Relaxed surfaces of Ge2Se5K5 (P-1)

Miller indices refer to the conventional cell with roughly a = 8.4 Å, b = 12.2 Å, c = 8.8 Å, alpha = 72.5°, beta = 70.7°, gamma = 68.6°. A slab's termination, or an adsorbate's site, needn't be the most stable one. Unless it was free, the lattice is the bulk crystal's, which may come from another functional.

A (001) slab (8 Ge, 20 K and 20 Se atoms), relaxed in r2SCAN+rVV10 with the first 18 atoms held:
48
Lattice="8.2629 0 0 3.8342 11.6559 0 0 0 29.8724" pbc="T T F"
Ge 2.308 1.318 12.45
Se 8.342 8.318 12.389
Se 4.507 8.012 13.003
K 8.306 4.408 13.433
K 10.546 10.342 13.373
K 4.323 4.61 13.568
Se 4.304 1.258 13.773
Se 0.421 1.149 13.892
K 6.405 10.285 14.394
K 8.179 7.581 15.479
Se 2.066 5.061 15.981
Se 6.446 4.951 16.099
K 6.427 1.599 16.304
K 2.444 1.801 16.44
K 4.038 7.523 16.499
Se 10.077 9.854 16.87
Ge 8.442 4.891 17.423
Se 6.242 9.548 17.484
K 6.035 9.451 7.649
Se 8.107 6.81 8.34
Se 4.204 6.805 8.382
K 4.147 3.468 8.775
K 8.429 3.536 8.847
K 10.058 9.283 9.217
Se 4.087 0.033 9.279
Se 4.092 11.552 9.484
Ge 6.178 6.706 9.682
Ge 6.089 11.133 10.688
Se 6.224 4.664 10.901
K 2.284 6.483 10.953
K 6.361 1.475 11.32
Se 2.204 3.365 11.304
Ge 6.203 8.578 11.4
Ge 8.381 9.287 18.473
Se 8.546 2.844 18.569
K 4.389 4.734 18.553
K 4.037 11.382 18.919
Se 4.525 1.545 18.972
Ge 8.495 6.732 19.184
Ge 8.406 11.159 20.19
Se 2.23 6.313 20.388
Se 6.663 6.176 20.593
K 4.526 8.582 20.656
K 2.321 2.674 21.026
K 6.603 2.741 21.098
Se 6.477 11.055 21.533
Se 10.38 11.06 21.49
K 8.549 8.415 22.224
